Relaxed structures from a DFT study of an adlayer of CH3O on Co(0001)

They can include metastable forms and reference structures, such as a clean host or a free molecule. Learned potentials proposed many of the starting structures, and made any amorphous part.

A slab (CCo64H3O, net moment 104.4 μB), relaxed in rev-vdW-DF2 with the first 32 atoms held:
69
Lattice="9.913 0 0 -4.9565 8.5849 0 0 0 22.5" pbc="T T F"
Co 0 1.431 6
Co 2.478 1.431 6
Co 4.957 1.431 6
Co 7.435 1.431 6
Co -1.239 3.577 6
Co 1.239 3.577 6
Co 3.717 3.577 6
Co 6.196 3.577 6
Co -2.478 5.723 6
Co 0 5.723 6
Co 2.478 5.723 6
Co 4.957 5.723 6
Co -3.717 7.87 6
Co -1.239 7.87 6
Co 1.239 7.87 6
Co 3.717 7.87 6
Co 1.239 0.715 8.001
Co 3.717 0.715 8.001
Co 6.196 0.715 8.001
Co 8.674 0.715 8.001
Co 0 2.862 8.001
Co 2.478 2.862 8.001
Co 4.957 2.862 8.001
Co 7.435 2.862 8.001
Co -1.239 5.008 8.001
Co 1.239 5.008 8.001
Co 3.717 5.008 8.001
Co 6.196 5.008 8.001
Co -2.478 7.154 8.001
Co 0 7.154 8.001
Co 2.478 7.154 8.001
Co 4.957 7.154 8.001
Co 2.483 1.422 10.035
Co 4.967 1.429 10.035
Co 7.448 1.423 10.037
Co -1.234 3.57 10.03
Co 1.251 3.571 10.03
Co 3.728 3.571 10.034
Co 6.202 3.57 10.035
Co -2.471 5.715 10.03
Co 0.009 5.718 10.039
Co 2.49 5.716 10.03
Co 4.967 5.724 10.035
Co -1.228 7.868 10.03
Co 1.248 7.869 10.03
Co 0.009 1.42 10.066
Co -3.711 7.866 10.067
Co 3.732 7.867 10.066
Co 3.728 0.709 11.974
Co 6.2 0.71 11.975
Co 0.005 2.898 11.965
Co 2.483 2.861 11.973
Co 4.962 2.858 11.979
Co 7.442 2.861 11.975
Co -1.233 5.004 11.977
Co 1.249 5.003 11.976
Co 3.721 5.005 11.973
Co 6.206 5.003 11.974
Co -2.434 7.129 11.967
Co 2.449 7.132 11.965
Co 0.007 7.151 11.977
Co 1.278 0.729 12.053
Co 8.648 0.731 12.055
Co 4.965 7.114 12.054
O -4.951 8.583 13.394
C 0.002 0.006 14.829
H 0.003 1.047 15.183
H -4.056 8.072 15.193
H 4.056 8.075 15.188

A slab (CCo64H3O, net moment 104.5 μB), relaxed in rev-vdW-DF2 with the first 32 atoms held:
69
Lattice="9.913 0 0 -4.9565 8.5849 0 0 0 22.5" pbc="T T F"
Co 0 1.431 6
Co 2.478 1.431 6
Co 4.957 1.431 6
Co 7.435 1.431 6
Co -1.239 3.577 6
Co 1.239 3.577 6
Co 3.717 3.577 6
Co 6.196 3.577 6
Co -2.478 5.723 6
Co 0 5.723 6
Co 2.478 5.723 6
Co 4.957 5.723 6
Co -3.717 7.87 6
Co -1.239 7.87 6
Co 1.239 7.87 6
Co 3.717 7.87 6
Co 1.239 0.715 8.001
Co 3.717 0.715 8.001
Co 6.196 0.715 8.001
Co 8.674 0.715 8.001
Co 0 2.862 8.001
Co 2.478 2.862 8.001
Co 4.957 2.862 8.001
Co 7.435 2.862 8.001
Co -1.239 5.008 8.001
Co 1.239 5.008 8.001
Co 3.717 5.008 8.001
Co 6.196 5.008 8.001
Co -2.478 7.154 8.001
Co 0 7.154 8.001
Co 2.478 7.154 8.001
Co 4.957 7.154 8.001
Co 0.009 1.423 10.033
Co 2.486 1.424 10.033
Co 4.966 1.425 10.036
Co 7.445 1.425 10.031
Co -1.227 3.581 10.048
Co 1.248 3.579 10.047
Co 3.727 3.571 10.037
Co 6.205 3.572 10.036
Co -2.461 5.716 10.048
Co 2.481 5.715 10.047
Co 4.967 5.72 10.033
Co -3.709 7.865 10.035
Co -1.225 7.858 10.048
Co 1.242 7.857 10.048
Co 3.728 7.866 10.033
Co 0.01 5.717 10.06
Co 1.249 0.714 11.98
Co 3.724 0.717 11.976
Co 6.204 0.715 11.975
Co 8.675 0.715 11.978
Co 0.009 2.816 11.968
Co 2.491 2.854 11.976
Co 4.965 2.857 11.982
Co 7.439 2.855 11.975
Co -1.284 4.977 12.044
Co 1.299 4.973 12.048
Co 3.73 5.001 11.977
Co 6.197 5.001 11.976
Co 4.963 7.146 11.98
Co -2.509 7.172 11.97
Co 0.004 7.208 12.044
Co 2.522 7.169 11.968
O 0.007 5.719 13.351
C 0.008 5.717 14.789
H 0.008 4.676 15.145
H -0.892 6.238 15.148
H 0.91 6.236 15.146

A slab (C2Co64H6O2, net moment 104.7 μB), relaxed in rev-vdW-DF2 with the first 32 atoms held:
74
Lattice="9.913 0 0 -4.9565 8.5849 0 0 0 22.5" pbc="T T F"
Co 0 1.431 6
Co 2.478 1.431 6
Co 4.957 1.431 6
Co 7.435 1.431 6
Co -1.239 3.577 6
Co 1.239 3.577 6
Co 3.717 3.577 6
Co 6.196 3.577 6
Co -2.478 5.723 6
Co 0 5.723 6
Co 2.478 5.723 6
Co 4.957 5.723 6
Co -3.717 7.87 6
Co -1.239 7.87 6
Co 1.239 7.87 6
Co 3.717 7.87 6
Co 1.239 0.715 8.001
Co 3.717 0.715 8.001
Co 6.196 0.715 8.001
Co 8.674 0.715 8.001
Co 0 2.862 8.001
Co 2.478 2.862 8.001
Co 4.957 2.862 8.001
Co 7.435 2.862 8.001
Co -1.239 5.008 8.001
Co 1.239 5.008 8.001
Co 3.717 5.008 8.001
Co 6.196 5.008 8.001
Co -2.478 7.154 8.001
Co 0 7.154 8.001
Co 2.478 7.154 8.001
Co 4.957 7.154 8.001
Co 2.492 1.43 10.019
Co 4.966 1.43 10.023
Co 1.243 3.569 10.033
Co 3.729 3.575 10.023
Co 6.21 3.577 10.028
Co 0.014 5.723 10.019
Co 2.488 5.723 10.023
Co -1.235 7.862 10.033
Co 1.25 7.867 10.023
Co 3.732 7.869 10.028
Co 0 1.428 10.055
Co 7.445 1.427 10.06
Co -1.233 3.563 10.054
Co -2.478 5.72 10.055
Co 4.966 5.72 10.06
Co -3.712 7.855 10.054
Co 1.283 0.732 11.944
Co -1.195 5.025 11.944
Co 3.722 0.716 11.967
Co 6.164 0.693 11.961
Co 8.68 0.681 12.043
Co 2.49 2.854 11.967
Co 4.958 2.858 11.962
Co 7.413 2.873 12.043
Co 1.244 5.008 11.967
Co 3.686 4.985 11.961
Co 6.202 4.973 12.043
Co 0.012 7.147 11.967
Co 2.479 7.15 11.962
Co 4.935 7.165 12.043
Co 0.038 2.875 12.051
Co -2.441 7.167 12.051
O 8.675 2.14 13.395
O 6.197 6.433 13.395
C 8.658 2.128 14.825
C 6.179 6.421 14.825
H -0.357 1.609 15.193
H 7.755 1.604 15.173
H -1.258 3.165 15.197
H -2.831 5.909 15.194
H 5.28 5.889 15.173
H -3.745 7.457 15.196

A slab (C2Co64H6O2, net moment 104.9 μB), relaxed in rev-vdW-DF2 with the first 32 atoms held:
74
Lattice="9.913 0 0 -4.9565 8.5849 0 0 0 22.5" pbc="T T F"
Co 0 1.431 6
Co 2.478 1.431 6
Co 4.957 1.431 6
Co 7.435 1.431 6
Co -1.239 3.577 6
Co 1.239 3.577 6
Co 3.717 3.577 6
Co 6.196 3.577 6
Co -2.478 5.723 6
Co 0 5.723 6
Co 2.478 5.723 6
Co 4.957 5.723 6
Co -3.717 7.87 6
Co -1.239 7.87 6
Co 1.239 7.87 6
Co 3.717 7.87 6
Co 1.239 0.715 8.001
Co 3.717 0.715 8.001
Co 6.196 0.715 8.001
Co 8.674 0.715 8.001
Co 0 2.862 8.001
Co 2.478 2.862 8.001
Co 4.957 2.862 8.001
Co 7.435 2.862 8.001
Co -1.239 5.008 8.001
Co 1.239 5.008 8.001
Co 3.717 5.008 8.001
Co 6.196 5.008 8.001
Co -2.478 7.154 8.001
Co 0 7.154 8.001
Co 2.478 7.154 8.001
Co 4.957 7.154 8.001
Co 0.006 1.422 10.025
Co 2.488 1.436 10.027
Co 4.966 1.421 10.027
Co -1.229 3.577 10.02
Co 6.202 3.576 10.021
Co -2.47 5.723 10.034
Co 0.014 5.714 10.027
Co 4.958 5.712 10.026
Co -3.706 7.869 10.025
Co -1.235 7.868 10.025
Co 7.442 1.422 10.065
Co 1.254 3.576 10.06
Co 3.719 3.574 10.06
Co 2.487 5.722 10.06
Co 1.246 7.868 10.053
Co 3.726 7.868 10.053
Co 1.245 0.712 11.965
Co 3.724 0.711 11.967
Co -0.031 2.844 11.954
Co 2.484 2.82 12.048
Co 4.999 2.842 11.958
Co 7.44 2.898 11.961
Co -1.235 5.001 11.972
Co 1.209 5.021 12.046
Co 3.76 5.016 12.043
Co 6.206 5.002 11.971
Co -0.03 7.134 11.957
Co 4.998 7.131 11.957
Co -2.473 7.153 11.976
Co 2.483 7.167 12.012
Co 6.166 0.727 12.054
Co 8.717 0.725 12.052
O 7.439 0.007 13.403
O 2.485 4.289 13.393
C 7.431 0.002 14.833
C 2.485 4.259 14.824
H 7.417 1.04 15.2
H 1.58 3.741 15.175
H 3.38 3.723 15.175
H 2.495 5.29 15.21
H 1.576 8.058 15.189
H 3.379 8.078 15.199

A slab (C2Co64H6O2, net moment 105 μB), relaxed in rev-vdW-DF2 with the first 32 atoms held:
74
Lattice="9.913 0 0 -4.9565 8.5849 0 0 0 22.5" pbc="T T F"
Co 0 1.431 6
Co 2.478 1.431 6
Co 4.957 1.431 6
Co 7.435 1.431 6
Co -1.239 3.577 6
Co 1.239 3.577 6
Co 3.717 3.577 6
Co 6.196 3.577 6
Co -2.478 5.723 6
Co 0 5.723 6
Co 2.478 5.723 6
Co 4.957 5.723 6
Co -3.717 7.87 6
Co -1.239 7.87 6
Co 1.239 7.87 6
Co 3.717 7.87 6
Co 1.239 0.715 8.001
Co 3.717 0.715 8.001
Co 6.196 0.715 8.001
Co 8.674 0.715 8.001
Co 0 2.862 8.001
Co 2.478 2.862 8.001
Co 4.957 2.862 8.001
Co 7.435 2.862 8.001
Co -1.239 5.008 8.001
Co 1.239 5.008 8.001
Co 3.717 5.008 8.001
Co 6.196 5.008 8.001
Co -2.478 7.154 8.001
Co 0 7.154 8.001
Co 2.478 7.154 8.001
Co 4.957 7.154 8.001
Co 0.008 1.429 10.023
Co 2.483 1.429 10.023
Co -1.234 3.578 10.042
Co 1.246 3.583 10.041
Co 3.729 3.57 10.032
Co -2.46 5.716 10.037
Co 2.477 5.714 10.04
Co 4.96 5.719 10.023
Co -3.712 7.866 10.034
Co -1.224 7.857 10.037
Co 1.241 7.864 10.041
Co 3.723 7.863 10.023
Co 4.969 1.43 10.061
Co 7.439 1.428 10.055
Co 6.202 3.567 10.062
Co 0.01 5.717 10.055
Co 1.247 0.716 11.975
Co 3.686 0.698 11.958
Co 6.202 0.68 12.044
Co 8.711 0.694 11.962
Co 0.009 2.816 11.957
Co 2.486 2.853 11.969
Co 7.468 2.873 12.046
Co -1.286 4.981 12.035
Co 1.298 4.973 12.042
Co 3.729 5.005 11.969
Co 6.195 5.043 11.959
Co 4.96 7.147 11.975
Co -2.51 7.172 11.963
Co -0.001 7.208 12.034
Co 2.522 7.169 11.957
Co 4.927 2.878 12.054
O 6.197 2.141 13.395
O 0.006 5.72 13.351
C 6.197 2.128 14.827
C 0.002 5.726 14.784
H -0.002 4.688 15.149
H 0.904 6.243 15.145
H -0.898 6.251 15.14
H 5.294 1.61 15.183
H 7.095 1.601 15.183
H 6.2 3.164 15.198

A slab (C2Co64H6O2, net moment 104.8 μB), relaxed in rev-vdW-DF2 with the first 32 atoms held:
74
Lattice="9.913 0 0 -4.9565 8.5849 0 0 0 22.5" pbc="T T F"
Co 0 1.431 6
Co 2.478 1.431 6
Co 4.957 1.431 6
Co 7.435 1.431 6
Co -1.239 3.577 6
Co 1.239 3.577 6
Co 3.717 3.577 6
Co 6.196 3.577 6
Co -2.478 5.723 6
Co 0 5.723 6
Co 2.478 5.723 6
Co 4.957 5.723 6
Co -3.717 7.87 6
Co -1.239 7.87 6
Co 1.239 7.87 6
Co 3.717 7.87 6
Co 1.239 0.715 8.001
Co 3.717 0.715 8.001
Co 6.196 0.715 8.001
Co 8.674 0.715 8.001
Co 0 2.862 8.001
Co 2.478 2.862 8.001
Co 4.957 2.862 8.001
Co 7.435 2.862 8.001
Co -1.239 5.008 8.001
Co 1.239 5.008 8.001
Co 3.717 5.008 8.001
Co 6.196 5.008 8.001
Co -2.478 7.154 8.001
Co 0 7.154 8.001
Co 2.478 7.154 8.001
Co 4.957 7.154 8.001
Co 0.001 1.424 10.045
Co 2.489 1.427 10.021
Co 4.974 1.433 10.045
Co -1.237 3.571 10.035
Co 1.247 3.58 10.022
Co -2.475 5.717 10.03
Co 0.009 5.723 10.025
Co 2.49 5.716 10.027
Co -3.705 7.865 10.025
Co -1.229 7.865 10.029
Co 1.247 7.874 10.041
Co 3.719 7.872 10.034
Co 7.441 1.425 10.053
Co 3.729 3.576 10.058
Co 6.208 3.571 10.078
Co 4.963 5.713 10.055
Co 1.252 0.709 11.97
Co 3.713 0.71 11.966
Co 6.156 0.684 12.036
Co 8.727 0.681 12.039
Co 2.448 2.835 11.96
Co 4.911 2.846 12.035
Co 0.04 2.878 11.961
Co 7.483 2.894 12.029
Co -1.229 5.006 11.964
Co 1.238 5.006 11.97
Co 3.697 5.026 12.048
Co 6.23 5.029 12.046
Co 0.001 7.149 11.972
Co 2.484 7.112 11.955
Co -2.472 7.154 11.972
Co 4.968 7.189 11.954
O 7.441 1.414 13.363
O 4.966 4.303 13.403
C 7.471 1.332 14.792
C 4.919 4.403 14.829
H 7.604 0.282 15.092
H 4.771 5.456 15.115
H 6.52 1.71 15.197
H 8.309 1.937 15.172
H 4.083 3.795 15.209
H 5.869 4.042 15.251

A slab (C3Co64H9O3, net moment 105.2 μB), relaxed in rev-vdW-DF2 with the first 32 atoms held:
79
Lattice="9.913 0 0 -4.9565 8.5849 0 0 0 22.5" pbc="T T F"
Co 0 1.431 6
Co 2.478 1.431 6
Co 4.957 1.431 6
Co 7.435 1.431 6
Co -1.239 3.577 6
Co 1.239 3.577 6
Co 3.717 3.577 6
Co 6.196 3.577 6
Co -2.478 5.723 6
Co 0 5.723 6
Co 2.478 5.723 6
Co 4.957 5.723 6
Co -3.717 7.87 6
Co -1.239 7.87 6
Co 1.239 7.87 6
Co 3.717 7.87 6
Co 1.239 0.715 8.001
Co 3.717 0.715 8.001
Co 6.196 0.715 8.001
Co 8.674 0.715 8.001
Co 0 2.862 8.001
Co 2.478 2.862 8.001
Co 4.957 2.862 8.001
Co 7.435 2.862 8.001
Co -1.239 5.008 8.001
Co 1.239 5.008 8.001
Co 3.717 5.008 8.001
Co 6.196 5.008 8.001
Co -2.478 7.154 8.001
Co 0 7.154 8.001
Co 2.478 7.154 8.001
Co 4.957 7.154 8.001
Co 0.002 1.43 10.012
Co 2.49 1.427 10.048
Co 4.956 1.427 10.047
Co 7.443 1.429 10.012
Co -1.233 3.571 10.012
Co 1.251 3.578 10.028
Co 3.723 3.56 10.042
Co 6.197 3.577 10.028
Co -2.475 5.726 10.047
Co 0.009 5.725 10.048
Co 2.473 5.726 10.042
Co 4.974 5.728 10.041
Co -3.709 7.862 10.048
Co -1.233 7.866 10.019
Co 1.242 7.861 10.048
Co 3.723 7.859 10.028
Co 1.202 0.737 11.939
Co 6.238 0.735 11.939
Co -1.234 4.961 11.939
Co 3.721 5.006 11.919
Co 3.722 0.688 12.028
Co 8.677 0.719 11.958
Co -0.001 2.858 11.958
Co 2.457 2.873 12.042
Co 4.988 2.872 12.04
Co 7.447 2.855 11.957
Co 1.243 4.977 12.04
Co 6.202 4.976 12.04
Co -2.452 7.165 12.028
Co -0.018 7.165 12.027
Co 2.507 7.167 12.04
Co 4.936 7.167 12.042
O 3.72 2.138 13.396
O -3.708 6.441 13.396
O 1.233 6.442 13.396
C 3.714 2.12 14.823
C -3.697 6.455 14.823
C 1.213 6.457 14.822
H 2.81 1.599 15.178
H 4.612 1.595 15.186
H 3.715 3.154 15.202
H -2.793 5.941 15.187
H 0.306 5.944 15.18
H 2.104 5.936 15.206
H 5.321 5.935 15.201
H -3.702 7.498 15.179
H 1.216 7.5 15.177

A slab (C3Co64H9O3, net moment 105.5 μB), relaxed in rev-vdW-DF2 with the first 32 atoms held:
79
Lattice="9.913 0 0 -4.9565 8.5849 0 0 0 22.5" pbc="T T F"
Co 0 1.431 6
Co 2.478 1.431 6
Co 4.957 1.431 6
Co 7.435 1.431 6
Co -1.239 3.577 6
Co 1.239 3.577 6
Co 3.717 3.577 6
Co 6.196 3.577 6
Co -2.478 5.723 6
Co 0 5.723 6
Co 2.478 5.723 6
Co 4.957 5.723 6
Co -3.717 7.87 6
Co -1.239 7.87 6
Co 1.239 7.87 6
Co 3.717 7.87 6
Co 1.239 0.715 8.001
Co 3.717 0.715 8.001
Co 6.196 0.715 8.001
Co 8.674 0.715 8.001
Co 0 2.862 8.001
Co 2.478 2.862 8.001
Co 4.957 2.862 8.001
Co 7.435 2.862 8.001
Co -1.239 5.008 8.001
Co 1.239 5.008 8.001
Co 3.717 5.008 8.001
Co 6.196 5.008 8.001
Co -2.478 7.154 8.001
Co 0 7.154 8.001
Co 2.478 7.154 8.001
Co 4.957 7.154 8.001
Co -0.004 1.426 10.039
Co 2.494 1.421 10.03
Co 4.963 1.427 10.048
Co 7.439 1.427 10.047
Co -1.24 3.57 10.028
Co 1.243 3.579 10.014
Co -2.476 5.726 10.037
Co 0.006 5.732 10.032
Co 2.488 5.715 10.023
Co -3.7 7.864 10.032
Co -1.23 7.865 10.05
Co 1.237 7.871 10.043
Co 3.718 7.874 10.027
Co 3.727 3.578 10.054
Co 6.207 3.57 10.066
Co 4.96 5.712 10.05
Co -1.229 4.97 11.946
Co 2.488 7.112 11.948
Co 4.962 7.187 11.947
Co 1.214 0.732 11.954
Co 6.198 0.709 12
Co 8.723 0.679 12.041
Co 3.709 0.766 12.03
Co 2.445 2.841 11.954
Co 0.039 2.881 11.958
Co 4.912 2.852 12.025
Co 7.478 2.894 12.028
Co 1.243 5.001 11.964
Co 3.693 5.027 12.048
Co 6.224 5.025 12.039
Co -2.524 7.129 12.032
Co 0.053 7.119 12.036
O 7.444 1.418 13.376
O 4.96 4.301 13.404
O -1.237 7.864 13.357
C 7.482 1.327 14.799
C 4.911 4.394 14.827
C -1.269 7.852 14.786
H 7.589 0.271 15.095
H 4.772 5.447 15.12
H -1.278 6.809 15.14
H -2.175 8.372 15.133
H 6.547 1.732 15.217
H 8.339 1.905 15.179
H 4.068 3.793 15.204
H -0.375 8.365 15.175
H 5.857 4.021 15.252

A slab (C3Co64H9O3, net moment 105.1 μB), relaxed in rev-vdW-DF2 with the first 32 atoms held:
79
Lattice="9.913 0 0 -4.9565 8.5849 0 0 0 22.5" pbc="T T F"
Co 0 1.431 6
Co 2.478 1.431 6
Co 4.957 1.431 6
Co 7.435 1.431 6
Co -1.239 3.577 6
Co 1.239 3.577 6
Co 3.717 3.577 6
Co 6.196 3.577 6
Co -2.478 5.723 6
Co 0 5.723 6
Co 2.478 5.723 6
Co 4.957 5.723 6
Co -3.717 7.87 6
Co -1.239 7.87 6
Co 1.239 7.87 6
Co 3.717 7.87 6
Co 1.239 0.715 8.001
Co 3.717 0.715 8.001
Co 6.196 0.715 8.001
Co 8.674 0.715 8.001
Co 0 2.862 8.001
Co 2.478 2.862 8.001
Co 4.957 2.862 8.001
Co 7.435 2.862 8.001
Co -1.239 5.008 8.001
Co 1.239 5.008 8.001
Co 3.717 5.008 8.001
Co 6.196 5.008 8.001
Co -2.478 7.154 8.001
Co 0 7.154 8.001
Co 2.478 7.154 8.001
Co 4.957 7.154 8.001
Co 2.492 1.425 10.018
Co 4.959 1.435 10.047
Co 7.437 1.419 10.046
Co -1.229 3.57 10.045
Co 1.237 3.572 10.018
Co 3.724 3.58 10.046
Co 6.209 3.574 10.048
Co -2.48 5.714 10.018
Co 0.01 5.727 10.018
Co 2.487 5.714 10.019
Co -3.712 7.866 10.012
Co 1.24 7.863 10.047
Co 3.723 7.875 10.018
Co 0.002 1.433 10.06
Co 4.96 5.713 10.06
Co -1.227 7.869 10.059
Co 2.45 2.837 11.946
Co -1.239 5.044 11.944
Co 2.518 7.136 11.947
Co 1.274 0.689 11.954
Co 3.686 0.731 12.047
Co 6.187 0.704 11.999
Co 8.683 0.677 12.044
Co 0.034 2.882 12.048
Co 4.958 2.876 12.001
Co 7.453 2.852 12
Co 1.243 5.005 11.957
Co 3.683 5.022 12.049
Co 6.232 5.026 12.046
Co -2.509 7.139 11.953
Co 0.011 7.111 12.049
Co 4.966 7.188 11.953
O -1.23 2.143 13.404
O 4.953 4.298 13.403
O 0.002 8.578 13.401
C -1.218 2.168 14.83
C 4.915 4.306 14.829
C 0.012 8.555 14.827
H 4.976 1.003 15.211
H -0.315 1.656 15.197
H 7.8 1.652 15.213
H -1.215 3.215 15.176
H 4.005 3.789 15.173
H 5.807 3.791 15.221
H 4.906 5.347 15.189
H -0.889 8.035 15.191
H 0.911 8.022 15.177

A slab (C3Co64H9O3, net moment 105.3 μB), relaxed in rev-vdW-DF2 with the first 32 atoms held:
79
Lattice="9.913 0 0 -4.9565 8.5849 0 0 0 22.5" pbc="T T F"
Co 0 1.431 6
Co 2.478 1.431 6
Co 4.957 1.431 6
Co 7.435 1.431 6
Co -1.239 3.577 6
Co 1.239 3.577 6
Co 3.717 3.577 6
Co 6.196 3.577 6
Co -2.478 5.723 6
Co 0 5.723 6
Co 2.478 5.723 6
Co 4.957 5.723 6
Co -3.717 7.87 6
Co -1.239 7.87 6
Co 1.239 7.87 6
Co 3.717 7.87 6
Co 1.239 0.715 8.001
Co 3.717 0.715 8.001
Co 6.196 0.715 8.001
Co 8.674 0.715 8.001
Co 0 2.862 8.001
Co 2.478 2.862 8.001
Co 4.957 2.862 8.001
Co 7.435 2.862 8.001
Co -1.239 5.008 8.001
Co 1.239 5.008 8.001
Co 3.717 5.008 8.001
Co 6.196 5.008 8.001
Co -2.478 7.154 8.001
Co 0 7.154 8.001
Co 2.478 7.154 8.001
Co 4.957 7.154 8.001
Co -0.005 1.429 10.05
Co 2.492 1.441 10.023
Co 4.961 1.44 10.03
Co -1.236 3.566 10.044
Co 1.247 3.568 10.039
Co 3.727 3.577 10.047
Co 6.199 3.575 10.037
Co -2.481 5.723 10.044
Co 0.01 5.725 10.012
Co 2.489 5.718 10.026
Co -3.714 7.856 10.043
Co -1.24 7.861 10.024
Co 1.246 7.868 10.015
Co 3.729 7.871 10.023
Co 7.442 1.428 10.056
Co 4.956 5.716 10.07
Co 1.276 0.73 11.933
Co 3.721 0.673 11.949
Co -1.2 5.021 11.939
Co 6.167 0.691 11.954
Co 8.677 0.679 12.043
Co 2.441 2.828 12.025
Co 5.002 2.828 12.027
Co 0.03 2.873 12.043
Co 7.419 2.869 12.035
Co 1.207 5.029 11.952
Co 3.672 5.045 12.022
Co 6.251 4.995 12.02
Co 0.011 7.149 11.965
Co -2.451 7.169 12.045
Co 2.475 7.156 11.953
Co 4.936 7.171 12.037
O 8.673 2.138 13.398
O 3.72 3.563 13.359
O 6.19 6.442 13.403
C 8.651 2.139 14.824
C 3.684 3.466 14.784
C -3.693 6.537 14.826
H 3.565 2.411 15.075
H -3.532 7.587 15.12
H -0.369 1.617 15.203
H 7.744 1.622 15.175
H -1.262 3.179 15.189
H 4.627 3.855 15.2
H 2.836 4.055 15.167
H -2.868 5.919 15.217
H 5.261 6.186 15.238

A slab (C4Co64H12O4, net moment 105.5 μB), relaxed in rev-vdW-DF2 with the first 32 atoms held:
84
Lattice="9.913 0 0 -4.9565 8.5849 0 0 0 22.5" pbc="T T F"
Co 0 1.431 6
Co 2.478 1.431 6
Co 4.957 1.431 6
Co 7.435 1.431 6
Co -1.239 3.577 6
Co 1.239 3.577 6
Co 3.717 3.577 6
Co 6.196 3.577 6
Co -2.478 5.723 6
Co 0 5.723 6
Co 2.478 5.723 6
Co 4.957 5.723 6
Co -3.717 7.87 6
Co -1.239 7.87 6
Co 1.239 7.87 6
Co 3.717 7.87 6
Co 1.239 0.715 8.001
Co 3.717 0.715 8.001
Co 6.196 0.715 8.001
Co 8.674 0.715 8.001
Co 0 2.862 8.001
Co 2.478 2.862 8.001
Co 4.957 2.862 8.001
Co 7.435 2.862 8.001
Co -1.239 5.008 8.001
Co 1.239 5.008 8.001
Co 3.717 5.008 8.001
Co 6.196 5.008 8.001
Co -2.478 7.154 8.001
Co 0 7.154 8.001
Co 2.478 7.154 8.001
Co 4.957 7.154 8.001
Co -0.004 1.433 10.033
Co 2.49 1.433 10.034
Co 4.952 1.434 10.034
Co 7.447 1.434 10.034
Co -1.235 3.565 10.034
Co 1.243 3.575 10.022
Co 3.721 3.565 10.034
Co 6.199 3.575 10.022
Co -2.483 5.726 10.034
Co 0.012 5.726 10.034
Co 2.474 5.726 10.034
Co 4.969 5.726 10.034
Co -3.713 7.858 10.034
Co -1.235 7.867 10.021
Co 1.243 7.858 10.034
Co 3.721 7.867 10.022
Co 1.242 0.714 11.912
Co 6.199 0.714 11.912
Co -1.236 5.006 11.911
Co 3.721 5.006 11.911
Co 3.722 0.69 12.024
Co 8.678 0.69 12.024
Co 0.024 2.871 12.024
Co 2.461 2.872 12.024
Co 4.98 2.871 12.024
Co 7.418 2.871 12.024
Co 1.243 4.983 12.024
Co 6.2 4.983 12.025
Co -2.454 7.163 12.024
Co -0.017 7.164 12.024
Co 2.502 7.163 12.024
Co 4.94 7.164 12.024
O -1.237 2.145 13.394
O 3.72 2.145 13.395
O -3.715 6.438 13.395
O 1.241 6.437 13.396
C -1.24 2.147 14.817
C 3.717 2.147 14.817
C -3.717 6.44 14.817
C 1.238 6.439 14.818
H -0.341 1.628 15.19
H 2.817 1.625 15.184
H 4.617 1.63 15.189
H 7.772 1.627 15.184
H -1.242 3.186 15.184
H 3.712 3.186 15.185
H -2.817 5.922 15.189
H 0.337 5.917 15.183
H 2.137 5.921 15.19
H 5.296 5.919 15.185
H -3.72 7.479 15.184
H 1.233 7.478 15.187

A slab (C4Co64H12O4, net moment 105.8 μB), relaxed in rev-vdW-DF2 with the first 32 atoms held:
84
Lattice="9.913 0 0 -4.9565 8.5849 0 0 0 22.5" pbc="T T F"
Co 0 1.431 6
Co 2.478 1.431 6
Co 4.957 1.431 6
Co 7.435 1.431 6
Co -1.239 3.577 6
Co 1.239 3.577 6
Co 3.717 3.577 6
Co 6.196 3.577 6
Co -2.478 5.723 6
Co 0 5.723 6
Co 2.478 5.723 6
Co 4.957 5.723 6
Co -3.717 7.87 6
Co -1.239 7.87 6
Co 1.239 7.87 6
Co 3.717 7.87 6
Co 1.239 0.715 8.001
Co 3.717 0.715 8.001
Co 6.196 0.715 8.001
Co 8.674 0.715 8.001
Co 0 2.862 8.001
Co 2.478 2.862 8.001
Co 4.957 2.862 8.001
Co 7.435 2.862 8.001
Co -1.239 5.008 8.001
Co 1.239 5.008 8.001
Co 3.717 5.008 8.001
Co 6.196 5.008 8.001
Co -2.478 7.154 8.001
Co 0 7.154 8.001
Co 2.478 7.154 8.001
Co 4.957 7.154 8.001
Co 0 1.42 10.028
Co 2.483 1.421 10.033
Co 4.963 1.429 10.031
Co 7.437 1.43 10.038
Co -1.242 3.581 10.034
Co 1.235 3.587 10.014
Co 3.73 3.577 10.04
Co -2.472 5.722 10.033
Co 0.001 5.722 10.038
Co 2.479 5.712 10.027
Co 4.961 5.713 10.034
Co -3.705 7.869 10.041
Co 1.237 7.873 10.033
Co 3.713 7.88 10.015
Co 6.205 3.571 10.064
Co -1.23 7.863 10.063
Co 0.036 2.837 11.93
Co 2.448 2.877 11.927
Co 2.514 7.129 11.929
Co 4.926 7.169 11.928
Co 1.222 0.729 12.041
Co 3.732 0.733 12.023
Co 6.157 0.688 12.013
Co 8.713 0.682 12.025
Co 4.912 2.849 12.017
Co 7.476 2.892 12.017
Co -1.277 4.98 12.016
Co 1.278 4.975 12.024
Co 3.701 5.022 12.04
Co 6.21 5.025 12.026
Co -2.523 7.142 12.019
Co 0.041 7.185 12.015
O 2.49 0.004 13.406
O 7.428 1.415 13.363
O 4.964 4.292 13.405
O -0.003 5.711 13.363
C 2.47 0.108 14.825
C 7.44 1.314 14.784
C 4.929 4.381 14.825
C 0.024 5.622 14.785
H 7.582 0.261 15.077
H 2.32 1.162 15.115
H 0.159 4.569 15.084
H 4.78 5.432 15.125
H 6.481 1.677 15.188
H 8.268 1.921 15.188
H 4.097 3.769 15.213
H 5.882 4.017 15.242
H -0.926 5.999 15.196
H 0.863 6.222 15.175
H -3.311 8.082 15.229
H -1.527 8.338 15.235
